Relaxed structures from a DFT study of Fe on Si's site at the Lomer edge dislocation in Si (Fd-3m)

They can include metastable forms and reference structures, such as a clean host or a free molecule. Learned potentials proposed many of the starting structures, and made any amorphous part.

The defect in the dipole's cell (FeSi559, charge -2, net moment 4 μB), relaxed in r2SCAN:
560
Lattice="19.118 -19.3038 -1.9265 19.1181 19.3038 1.9234 0 0 15.3992" pbc="T T T"
Si 19.196 -17.246 -0.002
Si 21.214 -15.864 -0.003
Si 17.384 -15.841 -0.003
Si 15.895 -11.675 -0.002
Si 19.631 -11.733 -0.004
Si 23.472 -11.727 -0.005
Si 12.121 -11.562 -0.003
Si 25.451 -10.36 -0.004
Si 14.045 -10.295 -0.002
Si 17.786 -10.311 -0.003
Si 21.555 -10.338 -0.006
Si 8.275 -6.475 0
Si 12.118 -6.473 -0.001
Si 15.836 -6.301 -0.002
Si 19.552 -6.167 -0.007
Si 23.409 -6.144 -0.007
Si 27.355 -6.024 -0.005
Si 31.277 -6.039 -0.002
Si 10.196 -5.239 0
Si 6.492 -5.025 0
Si 13.902 -5.021 -0.001
Si 17.59 -4.805 -0.006
Si 21.417 -4.768 -0.007
Si 25.301 -4.715 -0.006
Si 33.338 -4.739 -0.001
Si 29.328 -4.572 -0.003
Si 9.008 -1.244 0
Si 11.391 -1.242 0.002
Si 5.412 -0.765 0
Si 14.985 -0.76 -0.003
Si 1.541 -0.708 0
Si 18.861 -0.681 -0.005
Si 26.677 -0.653 -0.003
Si 35.904 -0.666 -0.002
Si 31.959 -0.547 -0.003
Si 22.848 -0.422 -0.013
Si 18.848 -18.591 1.923
Si 17.577 -14.483 1.922
Si 21.395 -14.492 1.922
Si 19.53 -13.103 1.921
Si 23.397 -13.131 1.92
Si 15.824 -12.989 1.923
Si 10.19 -9.021 1.92
Si 14.052 -9.008 1.922
Si 17.793 -8.97 1.92
Si 21.559 -8.943 1.917
Si 25.451 -8.923 1.919
Si 29.31 -8.922 1.922
Si 8.261 -7.752 1.924
Si 12.123 -7.752 1.922
Si 15.896 -7.618 1.921
Si 23.476 -7.553 1.915
Si 19.639 -7.544 1.914
Si 27.38 -7.474 1.92
Si 10.199 -3.992 1.925
Si 6.587 -3.723 1.925
Si 13.815 -3.718 1.925
Si 17.409 -3.445 1.916
Si 21.267 -3.359 1.891
Si 25.192 -3.313 1.918
Si 33.468 -3.341 1.924
Si 29.34 -3.134 1.943
Si 8.509 -2.478 1.925
Si 11.889 -2.477 1.926
Si 4.988 -2.1 1.925
Si 15.415 -2.094 1.922
Si 19.216 -2.031 1.914
Si 35.572 -2.021 1.923
Si 23.123 -1.917 1.875
Si 27.132 -1.923 1.919
Si 31.573 -1.9 1.925
Si 7.94 1.897 1.925
Si 12.444 1.897 1.926
Si 3.938 2.024 1.925
Si 16.434 2.028 1.927
Si 23.967 2.012 1.907
Si 20.274 2.076 1.925
Si 34.513 2.101 1.921
Si 27.599 2.436 1.895
Si 30.989 2.479 1.921
Si 10.193 3.113 1.926
Si 6.044 3.345 1.923
Si 14.335 3.347 1.929
Si 18.267 3.449 1.932
Si 25.625 3.613 1.896
Si 32.913 3.722 1.924
Si 29.276 3.971 1.916
Si 8.256 7.489 1.924
Si 12.125 7.486 1.926
Si 16.028 7.572 1.928
Si 19.868 7.563 1.925
Si 23.608 7.608 1.921
Si 27.367 7.724 1.916
Si 10.194 8.931 1.925
Si 14.053 8.936 1.927
Si 17.948 8.958 1.927
Si 21.721 8.976 1.924
Si 25.45 8.999 1.922
Si 29.299 8.996 1.92
Si 23.682 12.991 1.923
Si 16.11 13.138 1.926
Si 19.976 13.107 1.925
Si 18.113 14.497 1.925
Si 21.929 14.485 1.924
Si 22.085 3.477 1.95
Si 19.198 -17.246 3.848
Si 21.215 -15.863 3.847
Si 17.387 -15.84 3.847
Si 15.896 -11.674 3.847
Si 19.631 -11.733 3.845
Si 23.472 -11.727 3.844
Si 12.121 -11.563 3.845
Si 25.451 -10.36 3.844
Si 14.045 -10.295 3.846
Si 17.786 -10.31 3.844
Si 21.555 -10.337 3.842
Si 8.276 -6.476 3.85
Si 12.117 -6.477 3.849
Si 15.836 -6.303 3.846
Si 19.556 -6.164 3.829
Si 23.404 -6.15 3.839
Si 27.354 -6.03 3.845
Si 10.196 -5.24 3.85
Si 6.493 -5.026 3.85
Si 13.901 -5.024 3.849
Si 17.59 -4.805 3.84
Si 21.421 -4.761 3.82
Si 25.295 -4.726 3.835
Si 33.338 -4.74 3.849
Si 9.006 -1.244 3.85
Si 14.982 -0.763 3.847
Si 18.85 -0.702 3.845
Si 35.902 -0.665 3.847
Si 26.662 -0.556 3.828
Si 31.958 -0.543 3.847
Si 7.547 0.545 3.85
Si 3.604 0.669 3.85
Si 20.656 0.722 3.842
Si 34.093 0.767 3.847
Si 28.111 1.238 3.841
Si 30.494 1.242 3.845
Si 6.17 4.744 3.848
Si 25.589 4.969 3.813
Si 33.013 5.025 3.847
Si 29.299 5.224 3.838
Si 8.232 6.041 3.849
Si 23.679 6.292 3.844
Si 27.365 6.439 3.835
Si 31.22 6.463 3.843
Si 21.723 10.315 3.848
Si 25.455 10.286 3.846
Si 19.878 11.738 3.85
Si 23.613 11.677 3.848
Si 22.119 15.843 3.849
Si 20.31 17.251 3.849
Si 31.282 -6.046 3.856
Si 29.332 -4.589 3.855
Si 11.389 -1.243 3.851
Si 5.411 -0.765 3.85
Si 1.54 -0.708 3.85
Si 22.723 -0.662 3.85
Si 12.846 0.548 3.851
Si 16.786 0.675 3.851
Si 24.52 0.782 3.858
Si 10.191 4.576 3.85
Si 14.21 4.743 3.854
Si 18.095 4.815 3.856
Si 21.9 4.83 3.862
Si 12.152 6.04 3.853
Si 16.099 6.173 3.856
Si 19.957 6.207 3.859
Si 17.951 10.349 3.852
Si 14.055 10.37 3.852
Si 16.035 11.736 3.851
Si 12.133 11.82 3.851
Si 18.294 15.868 3.85
Si 18.848 -18.591 5.773
Si 17.579 -14.482 5.772
Si 21.396 -14.491 5.772
Si 19.532 -13.101 5.771
Si 23.397 -13.13 5.77
Si 15.826 -12.988 5.774
Si 10.187 -9.029 5.775
Si 14.05 -9.01 5.772
Si 17.793 -8.968 5.766
Si 21.557 -8.945 5.766
Si 25.449 -8.925 5.768
Si 29.31 -8.924 5.773
Si 8.262 -7.753 5.775
Si 12.119 -7.757 5.774
Si 15.895 -7.619 5.771
Si 23.473 -7.557 5.765
Si 19.64 -7.542 5.758
Si 27.377 -7.477 5.77
Si 10.197 -3.994 5.775
Si 6.585 -3.723 5.775
Si 13.81 -3.721 5.774
Si 17.397 -3.454 5.767
Si 21.219 -3.428 5.766
Si 25.163 -3.339 5.765
Si 33.461 -3.34 5.773
Si 29.31 -3.113 5.77
Si 8.508 -2.478 5.774
Si 11.886 -2.479 5.776
Si 4.987 -2.1 5.775
Si 15.409 -2.097 5.772
Si 19.205 -2.046 5.77
Si 23.059 -2.017 5.77
Si 35.568 -2.02 5.773
Si 27.056 -1.89 5.764
Si 31.564 -1.894 5.772
Si 7.941 1.897 5.774
Si 12.448 1.896 5.776
Si 3.938 2.024 5.774
Si 16.444 2.025 5.776
Si 20.3 2.055 5.772
Si 24.096 2.093 5.784
Si 34.518 2.102 5.771
Si 27.614 2.472 5.768
Si 30.995 2.476 5.77
Si 10.195 3.113 5.776
Si 6.045 3.345 5.773
Si 14.342 3.345 5.779
Si 18.286 3.439 5.777
Si 22.109 3.461 5.777
Si 25.691 3.717 5.772
Si 32.918 3.723 5.772
Si 29.303 3.988 5.77
Si 8.256 7.489 5.773
Si 12.126 7.486 5.776
Si 16.029 7.573 5.779
Si 19.867 7.57 5.781
Si 23.613 7.611 5.769
Si 27.368 7.725 5.761
Si 10.193 8.931 5.775
Si 14.053 8.936 5.778
Si 17.946 8.962 5.78
Si 21.723 8.977 5.772
Si 25.453 9.002 5.772
Si 29.301 8.997 5.767
Si 23.682 12.99 5.773
Si 16.11 13.139 5.776
Si 19.977 13.106 5.775
Si 18.114 14.496 5.775
Si 21.929 14.485 5.774
Si 19.198 -17.246 7.698
Si 21.215 -15.863 7.696
Si 17.388 -15.839 7.697
Si 15.899 -11.67 7.697
Si 19.63 -11.732 7.696
Si 23.471 -11.726 7.695
Si 12.122 -11.562 7.702
Si 25.449 -10.36 7.695
Si 14.046 -10.294 7.7
Si 17.79 -10.303 7.696
Si 21.554 -10.336 7.694
Si 8.274 -6.477 7.7
Si 12.114 -6.478 7.699
Si 15.831 -6.306 7.697
Si 19.537 -6.188 7.692
Si 23.399 -6.16 7.692
Si 27.349 -6.032 7.694
Si 31.272 -6.036 7.698
Si 10.195 -5.241 7.7
Si 6.491 -5.026 7.7
Si 13.898 -5.025 7.699
Si 17.585 -4.811 7.694
Si 21.399 -4.8 7.692
Si 25.29 -4.733 7.693
Si 33.334 -4.738 7.699
Si 29.313 -4.57 7.696
Si 9.006 -1.244 7.699
Si 11.389 -1.243 7.701
Si 5.411 -0.765 7.7
Si 14.982 -0.764 7.696
Si 1.54 -0.708 7.7
Si 18.849 -0.707 7.695
Si 22.721 -0.667 7.692
Si 35.902 -0.665 7.697
Si 26.661 -0.55 7.695
Si 31.957 -0.543 7.697
Si 7.547 0.545 7.699
Si 12.847 0.547 7.701
Si 3.604 0.67 7.699
Si 16.788 0.674 7.702
Si 20.657 0.714 7.698
Si 24.527 0.766 7.698
Si 34.093 0.768 7.697
Si 28.114 1.244 7.696
Si 30.497 1.246 7.698
Si 10.192 4.576 7.7
Si 6.171 4.745 7.698
Si 14.212 4.742 7.703
Si 18.104 4.808 7.701
Si 21.918 4.815 7.7
Si 25.603 5.018 7.699
Si 33.016 5.026 7.698
Si 29.307 5.233 7.697
Si 8.232 6.041 7.699
Si 12.154 6.039 7.702
Si 16.105 6.169 7.703
Si 19.968 6.198 7.701
Si 23.676 6.305 7.699
Si 27.385 6.467 7.698
Si 31.227 6.47 7.697
Si 21.726 10.313 7.7
Si 25.457 10.286 7.699
Si 14.056 10.368 7.704
Si 17.949 10.353 7.702
Si 16.033 11.738 7.701
Si 19.88 11.737 7.7
Si 23.614 11.676 7.699
Si 12.135 11.816 7.704
Si 22.117 15.843 7.699
Si 18.291 15.869 7.7
Si 20.308 17.251 7.698
Si 18.848 -18.591 9.623
Si 17.577 -14.482 9.623
Si 21.395 -14.491 9.622
Si 19.53 -13.101 9.621
Si 23.396 -13.13 9.62
Si 15.825 -12.987 9.621
Si 10.19 -9.021 9.628
Si 14.052 -9.008 9.625
Si 17.794 -8.969 9.626
Si 21.557 -8.945 9.62
Si 25.449 -8.925 9.621
Si 29.31 -8.924 9.621
Si 8.261 -7.752 9.626
Si 12.123 -7.752 9.626
Si 15.896 -7.617 9.624
Si 23.473 -7.556 9.622
Si 19.64 -7.542 9.627
Si 27.377 -7.477 9.621
Si 10.197 -3.993 9.625
Si 6.585 -3.722 9.624
Si 13.81 -3.72 9.623
Si 17.397 -3.454 9.618
Si 21.218 -3.428 9.616
Si 25.163 -3.339 9.619
Si 33.46 -3.34 9.623
Si 29.31 -3.113 9.623
Si 8.508 -2.478 9.624
Si 11.886 -2.478 9.626
Si 4.987 -2.1 9.625
Si 15.409 -2.097 9.622
Si 19.205 -2.046 9.623
Si 23.058 -2.017 9.617
Si 35.568 -2.02 9.622
Si 27.056 -1.89 9.628
Si 31.564 -1.894 9.623
Si 7.941 1.897 9.624
Si 12.448 1.896 9.625
Si 3.938 2.024 9.624
Si 16.444 2.025 9.625
Si 20.299 2.055 9.622
Si 24.095 2.092 9.612
Si 34.518 2.102 9.622
Si 27.614 2.472 9.625
Si 30.995 2.476 9.625
Si 10.195 3.113 9.626
Si 6.045 3.345 9.623
Si 14.342 3.346 9.629
Si 18.285 3.44 9.627
Si 22.109 3.461 9.624
Si 25.69 3.715 9.626
Si 32.918 3.723 9.622
Si 29.303 3.988 9.624
Si 8.255 7.489 9.623
Si 12.125 7.485 9.626
Si 16.03 7.57 9.625
Si 19.867 7.57 9.621
Si 23.614 7.61 9.63
Si 27.368 7.724 9.636
Si 10.192 8.93 9.624
Si 14.056 8.932 9.625
Si 17.946 8.962 9.623
Si 21.724 8.976 9.627
Si 25.454 9.002 9.625
Si 29.301 8.997 9.629
Si 23.681 12.99 9.624
Si 16.107 13.139 9.626
Si 19.976 13.106 9.625
Si 18.112 14.497 9.624
Si 21.928 14.485 9.624
Si 19.196 -17.246 11.548
Si 21.214 -15.864 11.546
Si 17.384 -15.841 11.547
Si 15.895 -11.675 11.549
Si 19.631 -11.733 11.547
Si 23.471 -11.727 11.545
Si 25.45 -10.36 11.547
Si 14.046 -10.295 11.549
Si 17.786 -10.31 11.549
Si 21.555 -10.337 11.545
Si 12.118 -6.473 11.55
Si 15.836 -6.302 11.549
Si 23.403 -6.151 11.546
Si 27.353 -6.03 11.545
Si 31.281 -6.047 11.54
Si 6.492 -5.025 11.55
Si 13.902 -5.021 11.55
Si 17.59 -4.805 11.548
Si 33.338 -4.741 11.547
Si 29.331 -4.589 11.538
Si 9.006 -1.244 11.549
Si 5.411 -0.765 11.55
Si 14.982 -0.763 11.546
Si 1.54 -0.708 11.55
Si 18.849 -0.701 11.545
Si 22.721 -0.664 11.535
Si 35.902 -0.665 11.547
Si 31.958 -0.543 11.548
Si 7.547 0.545 11.549
Si 3.604 0.67 11.549
Si 24.518 0.78 11.538
Si 34.093 0.767 11.546
Si 30.494 1.242 11.55
Si 6.17 4.745 11.548
Si 18.094 4.815 11.547
Si 21.899 4.83 11.538
Si 33.015 5.027 11.546
Si 8.231 6.041 11.549
Si 19.956 6.207 11.543
Si 14.056 10.367 11.548
Si 16.035 11.735 11.55
Si 19.878 11.738 11.55
Si 23.613 11.676 11.549
Si 12.135 11.815 11.545
Si 22.117 15.843 11.549
Si 18.291 15.868 11.55
Si 20.308 17.251 11.548
Si 12.121 -11.562 11.55
Si 8.275 -6.475 11.55
Si 19.554 -6.165 11.555
Si 10.196 -5.24 11.55
Si 21.419 -4.762 11.564
Si 25.294 -4.726 11.551
Si 11.389 -1.242 11.551
Si 26.662 -0.556 11.563
Si 12.847 0.548 11.551
Si 16.786 0.677 11.552
Si 20.655 0.722 11.553
Si 28.111 1.238 11.551
Si 10.19 4.576 11.55
Si 14.209 4.744 11.552
Si 25.587 4.964 11.586
Si 29.299 5.224 11.556
Si 12.152 6.039 11.552
Si 16.1 6.172 11.551
Si 23.679 6.29 11.554
Si 27.363 6.437 11.562
Si 31.22 6.464 11.551
Si 17.951 10.348 11.551
Si 21.723 10.315 11.55
Si 25.455 10.286 11.551
Si 29.339 -3.133 13.45
Si 18.849 -18.592 13.473
Si 17.577 -14.483 13.472
Si 21.395 -14.492 13.471
Si 19.53 -13.103 13.471
Si 23.397 -13.131 13.47
Si 15.822 -12.991 13.473
Si 10.19 -9.021 13.474
Si 14.052 -9.008 13.473
Si 17.793 -8.97 13.473
Si 21.559 -8.943 13.47
Si 25.451 -8.923 13.47
Si 29.31 -8.923 13.472
Si 8.26 -7.752 13.475
Si 12.123 -7.752 13.474
Si 15.896 -7.618 13.473
Si 23.476 -7.553 13.471
Si 19.639 -7.544 13.472
Si 27.379 -7.474 13.472
Si 10.199 -3.992 13.475
Si 6.586 -3.722 13.474
Si 13.815 -3.716 13.474
Si 17.408 -3.445 13.47
Si 21.263 -3.362 13.49
Si 25.191 -3.313 13.467
Si 33.468 -3.342 13.472
Si 8.509 -2.478 13.474
Si 11.889 -2.477 13.476
Si 4.988 -2.099 13.475
Si 15.415 -2.093 13.472
Si 19.215 -2.03 13.478
Si 35.572 -2.021 13.472
Si 23.118 -1.922 13.509
Si 27.13 -1.921 13.473
Si 31.573 -1.9 13.47
Si 7.939 1.897 13.474
Si 12.444 1.897 13.475
Si 3.937 2.024 13.474
Si 16.433 2.029 13.474
Si 23.962 2.005 13.491
Si 20.271 2.077 13.469
Si 34.513 2.101 13.472
Si 27.599 2.434 13.498
Si 30.989 2.48 13.474
Si 10.193 3.113 13.476
Si 6.044 3.345 13.473
Si 14.335 3.347 13.479
Si 18.266 3.45 13.471
Si 22.083 3.477 13.45
Si 25.623 3.607 13.505
Si 32.913 3.723 13.47
Si 29.276 3.971 13.479
Si 8.256 7.489 13.473
Si 12.125 7.486 13.475
Si 16.028 7.572 13.476
Si 19.868 7.563 13.476
Si 23.608 7.608 13.477
Si 27.367 7.724 13.479
Si 10.193 8.931 13.475
Si 14.053 8.936 13.476
Si 17.948 8.958 13.476
Si 21.721 8.976 13.475
Si 25.45 8.998 13.474
Si 29.299 8.996 13.475
Si 23.682 12.991 13.473
Si 16.11 13.137 13.474
Si 19.976 13.106 13.475
Si 18.113 14.497 13.474
Si 21.929 14.485 13.474
Si 7.548 0.545 15.399
Si 12.847 0.549 15.401
Si 3.604 0.669 15.399
Si 16.788 0.681 15.401
Si 20.665 0.754 15.396
Fe 24.748 0.827 15.401
Si 34.092 0.763 15.396
Si 28.117 1.156 15.396
Si 30.502 1.243 15.397
Si 10.19 4.576 15.4
Si 6.17 4.744 15.398
Si 14.208 4.745 15.402
Si 18.094 4.813 15.401
Si 21.908 4.807 15.4
Si 25.58 4.964 15.398
Si 33.011 5.023 15.397
Si 29.298 5.226 15.397
Si 8.232 6.041 15.399
Si 12.152 6.04 15.402
Si 16.1 6.172 15.403
Si 19.965 6.195 15.401
Si 23.672 6.288 15.398
Si 27.359 6.433 15.397
Si 31.22 6.464 15.396
Si 17.95 10.348 15.401
Si 21.722 10.314 15.399
Si 25.455 10.286 15.398
Si 14.055 10.369 15.4
Si 16.034 11.735 15.4
Si 19.878 11.738 15.399
Si 23.612 11.676 15.398
Si 12.133 11.82 15.399
Si 22.119 15.843 15.399
Si 18.294 15.868 15.399
Si 20.31 17.251 15.398
